Relaxed structures from a DFT study of the hcp Ru(0001) / Si-terminated fluorite NiSi2(111) junction

They can include metastable forms and reference structures, such as a clean host or a free molecule. Learned potentials proposed many of the starting structures, and made any amorphous part.

The stack (28 Ni, 64 Ru and 56 Si atoms), relaxed in r2SCAN under constraints:
148
Lattice="9.9134 0 0 -4.9567 8.5853 0 0 0 36" pbc="T T F"
Ru 5.719 0.22 6.5
Ru 3.05 0.881 6.5
Ru 0.381 1.541 6.5
Ru 7.626 2.201 6.5
Ru 4.957 2.862 6.5
Ru 2.288 3.522 6.5
Ru -0.381 4.183 6.5
Ru 6.863 4.843 6.5
Ru 4.194 5.503 6.5
Ru 1.525 6.164 6.5
Ru -1.144 6.824 6.5
Ru -3.813 7.485 6.5
Ru 3.432 8.145 6.5
Ru 0 0 8.612
Ru 7.244 0.66 8.612
Ru 4.575 1.321 8.612
Ru 1.906 1.981 8.612
Ru -0.763 2.642 8.612
Ru 6.482 3.302 8.612
Ru 3.813 3.962 8.612
Ru 1.144 4.623 8.612
Ru -1.525 5.283 8.612
Ru 5.719 5.944 8.612
Ru 3.05 6.604 8.612
Ru 0.381 7.264 8.612
Ru -2.288 7.925 8.612
Ru 5.742 0.194 10.707
Ru 3.054 0.849 10.706
Ru 0.345 1.532 10.708
Ru 7.627 2.206 10.727
Ru 4.981 2.88 10.707
Ru 2.257 3.535 10.707
Ru -0.405 4.182 10.742
Ru 6.874 4.862 10.743
Ru 4.204 5.537 10.708
Ru 1.519 6.163 10.726
Ru -1.133 6.804 10.743
Ru -3.811 7.479 10.726
Ru 3.43 8.144 10.709
Ru 4.607 1.328 12.716
Ru 1.895 1.947 12.716
Ru 3.788 3.988 12.716
Ru 7.302 0.633 12.827
Ru 3.042 6.667 12.827
Ru 4.902 8.547 12.827
Ru -0.778 2.649 12.905
Ru 6.493 3.349 12.852
Ru 1.094 4.61 12.852
Ru 5.73 5.951 12.905
Ru 0.38 7.249 12.905
Ru -2.255 7.89 12.852
Ru -1.527 5.282 12.963
Ru 3.135 0.962 14.761
Ru 4.84 2.896 14.761
Ru 2.314 3.406 14.761
Ru 5.779 0.31 14.852
Ru 0.426 1.445 14.852
Ru 4.084 5.512 14.853
Ru 7.555 2.146 14.963
Ru 1.605 6.129 14.963
Ru -3.825 7.573 14.962
Ru -0.279 4.075 15.114
Ru 6.717 4.81 15.115
Ru -1.103 6.967 15.114
Si 2.709 0.117 16.819
Si -0.844 1.775 16.8
Si 5.792 2.952 16.816
Si 1.797 4.201 16.818
Si -1.525 5.284 16.807
Si 5.01 6.448 16.799
Si 1.172 7.631 16.799
Ni 3.431 2.423 17.364
Ni 6.95 1.179 17.593
Ni 2.749 6.094 17.59
Ni -4.363 8.583 17.591
Ni -0.142 3.692 17.837
Ni 6.317 4.884 17.838
Ni -0.837 7.278 17.837
Si 3.431 8.148 18.324
Si 4.82 0.814 18.355
Si 1.343 2.025 18.355
Si 4.13 4.431 18.354
Si 7.687 3.217 18.528
Si 0.616 5.712 18.527
Si -2.967 6.927 18.528
Si 3.433 2.422 19.79
Si 6.967 1.175 19.903
Si 2.746 6.108 19.902
Si -4.372 8.571 19.903
Si -0.102 3.658 20.057
Si 6.271 4.866 20.058
Si -0.827 7.329 20.057
Ni 4.842 0.82 20.762
Ni 1.341 2.004 20.761
Ni 7.682 3.205 20.849
Ni 4.117 4.444 20.761
Ni 0.633 5.711 20.849
Ni -2.97 6.939 20.85
Ni 3.434 8.147 20.759
Si 2.731 0.39 21.6
Si -0.794 1.584 21.585
Si 5.547 2.831 21.599
Si 2.025 4.048 21.6
Si -1.522 5.285 21.587
Si 4.822 6.504 21.585
Si 1.318 7.765 21.585
Si 4.855 0.786 23.123
Si 1.315 2.013 23.123
Si 7.688 3.239 23.123
Si 4.147 4.466 23.123
Si 0.606 5.692 23.123
Si -2.934 6.919 23.123
Si 3.439 8.145 23.123
Ni 2.731 0.377 23.932
Ni -0.81 1.604 23.932
Ni 5.563 2.83 23.932
Ni 2.023 4.057 23.932
Ni -1.518 5.283 23.932
Ni 4.855 6.51 23.932
Ni 1.315 7.736 23.932
Si 6.979 1.195 24.741
Si 3.439 2.422 24.741
Si -0.102 3.648 24.741
Si 6.271 4.875 24.741
Si 2.731 6.101 24.741
Si -0.81 7.327 24.741
Si -4.35 8.554 24.741
Si 2.731 0.377 26.271
Si -0.81 1.604 26.271
Si 5.563 2.83 26.271
Si 2.023 4.057 26.271
Si -1.518 5.283 26.271
Si 4.855 6.51 26.271
Si 1.315 7.736 26.271
Ni 6.979 1.195 27.079
Ni 3.439 2.422 27.079
Ni -0.102 3.648 27.079
Ni 6.271 4.875 27.079
Ni 2.731 6.101 27.079
Ni -0.81 7.327 27.079
Ni -4.35 8.554 27.079
Si 4.855 0.786 27.888
Si 1.315 2.013 27.888
Si 7.688 3.239 27.888
Si 4.147 4.466 27.888
Si 0.606 5.692 27.888
Si -2.934 6.919 27.888
Si 3.439 8.145 27.888

One of the parted halves (65 Ru atoms), relaxed in r2SCAN with the first 26 atoms held:
65
Lattice="9.9134 0 0 -4.9567 8.5853 0 0 0 36" pbc="T T F"
Ru 5.719 0.22 6.5
Ru 3.05 0.881 6.5
Ru 0.381 1.541 6.5
Ru 7.626 2.201 6.5
Ru 4.957 2.862 6.5
Ru 2.288 3.522 6.5
Ru -0.381 4.183 6.5
Ru 6.863 4.843 6.5
Ru 4.194 5.503 6.5
Ru 1.525 6.164 6.5
Ru -1.144 6.824 6.5
Ru -3.813 7.485 6.5
Ru 3.432 8.145 6.5
Ru 0 0 8.612
Ru 7.244 0.66 8.612
Ru 4.575 1.321 8.612
Ru 1.906 1.981 8.612
Ru -0.763 2.642 8.612
Ru 6.482 3.302 8.612
Ru 3.813 3.962 8.612
Ru 1.144 4.623 8.612
Ru -1.525 5.283 8.612
Ru 5.719 5.944 8.612
Ru 3.05 6.604 8.612
Ru 0.381 7.264 8.612
Ru -2.288 7.925 8.612
Ru 5.717 0.22 10.725
Ru 3.047 0.88 10.724
Ru 0.379 1.541 10.725
Ru 7.623 2.201 10.725
Ru 4.954 2.862 10.725
Ru 2.285 3.522 10.725
Ru -0.384 4.182 10.724
Ru 6.86 4.843 10.724
Ru 4.191 5.504 10.724
Ru 1.522 6.164 10.725
Ru -1.147 6.824 10.724
Ru -3.816 7.485 10.725
Ru 3.428 8.145 10.725
Ru -0.001 0 12.854
Ru 7.244 0.661 12.856
Ru 4.575 1.321 12.854
Ru 1.906 1.982 12.855
Ru -0.764 2.642 12.854
Ru 6.481 3.303 12.855
Ru 3.812 3.963 12.855
Ru 1.143 4.623 12.855
Ru -1.526 5.284 12.856
Ru 5.718 5.945 12.855
Ru 3.05 6.604 12.855
Ru 0.38 7.265 12.854
Ru -2.288 7.926 12.855
Ru 5.72 0.222 14.879
Ru 3.046 0.883 14.879
Ru 0.38 1.541 14.879
Ru 7.623 2.205 14.879
Ru 4.956 2.861 14.879
Ru 2.287 3.525 14.878
Ru -0.382 4.183 14.879
Ru 6.861 4.847 14.878
Ru 4.192 5.504 14.879
Ru 1.522 6.167 14.879
Ru -1.146 6.823 14.878
Ru -3.812 7.488 14.879
Ru 3.429 8.146 14.878

One of the parted halves (28 Ni and 56 Si atoms), relaxed in r2SCAN with the first 42 atoms held:
84
Lattice="9.9134 0 0 -4.9567 8.5853 0 0 0 36" pbc="T T F"
Si 7.578 1.159 23.148
Si 4.038 2.386 23.148
Si 0.497 3.612 23.148
Si 6.87 4.839 23.148
Si 3.33 6.065 23.148
Si -0.211 7.292 23.148
Si -3.751 8.518 23.148
Ni 5.454 0.751 23.957
Ni 1.914 1.977 23.957
Ni -1.627 3.203 23.957
Ni 4.746 4.43 23.957
Ni 1.206 5.656 23.957
Ni -2.335 6.883 23.957
Ni 4.038 8.109 23.957
Si 3.33 0.342 24.766
Si -0.211 1.568 24.766
Si 6.162 2.795 24.766
Si 2.622 4.021 24.766
Si -0.919 5.248 24.766
Si 5.454 6.474 24.766
Si 1.914 7.701 24.766
Si 5.454 0.751 26.296
Si 1.914 1.977 26.296
Si -1.627 3.203 26.296
Si 4.746 4.43 26.296
Si 1.206 5.656 26.296
Si -2.335 6.883 26.296
Si 4.038 8.109 26.296
Ni 3.33 0.342 27.104
Ni -0.211 1.568 27.104
Ni 6.162 2.795 27.104
Ni 2.622 4.021 27.104
Ni -0.919 5.248 27.104
Ni 5.454 6.474 27.104
Ni 1.914 7.701 27.104
Si 7.578 1.159 27.913
Si 4.038 2.386 27.913
Si 0.497 3.612 27.913
Si 6.87 4.839 27.913
Si 3.33 6.065 27.913
Si -0.211 7.292 27.913
Si -3.751 8.518 27.913
Si 5.444 0.75 16.996
Si 1.903 1.976 16.996
Si -1.638 3.203 16.996
Si 4.735 4.429 16.997
Si 1.195 5.655 16.996
Si -2.345 6.882 16.996
Si 4.028 8.108 16.996
Ni 3.319 0.341 17.724
Ni -0.222 1.567 17.724
Ni 6.151 2.794 17.724
Ni 2.611 4.02 17.724
Ni -0.93 5.247 17.724
Ni 5.443 6.473 17.724
Ni 1.903 7.699 17.724
Si 7.568 1.158 18.45
Si 4.027 2.385 18.45
Si 6.86 4.838 18.45
Si -0.221 7.291 18.45
Si 0.486 3.612 18.45
Si 3.319 6.064 18.45
Si -3.762 8.518 18.45
Si 3.32 0.342 20.009
Si -0.22 1.568 20.009
Si 6.153 2.795 20.009
Si 2.612 4.021 20.008
Si -0.928 5.248 20.009
Si 5.445 6.475 20.008
Si 1.905 7.7 20.009
Ni 7.57 1.16 20.82
Ni 4.029 2.386 20.82
Ni 0.489 3.613 20.82
Ni 6.862 4.839 20.82
Ni 3.322 6.066 20.82
Ni -0.219 7.292 20.82
Ni -3.76 8.519 20.82
Si 5.447 0.75 21.623
Si 1.906 1.977 21.623
Si -1.634 3.203 21.623
Si 4.739 4.43 21.623
Si 1.199 5.656 21.623
Si -2.342 6.883 21.623
Si 4.031 8.109 21.623
